Tetragonal BaPb2SnTe4 from first principles

BaPb2SnTe4 was modelled from SrPb2SnTe4 (P4/mmm; itself a constructed crystal) by replacing Sr by Ba.

r2SCAN: meta-GGA DFT (our DFT code), gave the structure
G0W0@r2SCAN: many-body GW (VASP), at the r2SCAN geometry
PBEsol: plane-wave DFT (our DFT code), relaxed for itself

Computing times, on virtual CPUs of a shared AMD EPYC server
Method | k-points | One run
r2SCAN (our DFT code) | 6×6×2 | 46 s on 1 CPU
PBEsol (our DFT code) | 6×6×2 | 31 s on 1 CPU
mBEEF (VASP) | 6×6×2 | not given
r2SCAN+rVV10 (our DFT code) | 6×6×2 | 37 s on 1 CPU
DD-RSH-CAM (our DFT code) | 3×3×1 | 35 s on 1 CPU
HSE06 (our DFT code) | 5×5×2 | 43 s on 2 CPUs
G0W0@r2SCAN (VASP) | 4×4×1 | not given
evGW0@PBEsol (VASP) | 4×4×1 | not given
One run is the wall time to compute the 8-atom cell from scratch, at fixed geometry with those k-points, plus any analysis of its bands, orbitals and charges, which differs between methods. One run of DD-RSH-CAM (our DFT code) leaves out the run for its permittivity. Semilocal runs correct the energies, forces and stresses of HSE06 (our DFT code) for a coarse k-mesh, and a single run's time leaves them out.

A machine-learned potential finds that this structure, once disturbed, distorts and gains at least 7 meV per atom. The G0W0@r2SCAN k-mesh misses a band edge, which was reached by a step of 0.17 eV along the r2SCAN bands. Spin-orbit coupling is left out of the properties listed below, though the crystal holds Pb and Te.

The crystal is tetragonal (P4/mmm). Its primitive cell in extended XYZ format, in Å:
8
Lattice="4.6988 0 0 0 4.6988 0 0 0 13.3507" pbc="T T T"
Ba 0 0 0
Sn 0 0 6.675
Te 2.349 2.349 0
Te 2.349 2.349 6.675
Te 0 0 3.506
Te 0 0 9.845
Pb 2.349 2.349 3.426
Pb 2.349 2.349 9.924

Property | Method and value
Band gap (eV) | r2SCAN gives 0.89, G0W0@r2SCAN gives 0.75, PBEsol gives 0.54
Formation energy (eV/atom) | r2SCAN gives −0.802, PBEsol gives −0.660
Volume per atom (Å³) | r2SCAN gives 36.85, PBEsol gives 35.21
Bulk modulus (GPa) | PBEsol gives 40

In r2SCAN the gap is indirect; the valence edge is mainly Te p and Sn s; the conduction edge is mainly Pb p. The self-consistent evGW0@PBEsol in the program VASP gives a band gap of 0.68 eV.

At 0 K, r2SCAN finds it unstable, with imaginary vibration at the zone centre (down to 59i cm⁻¹).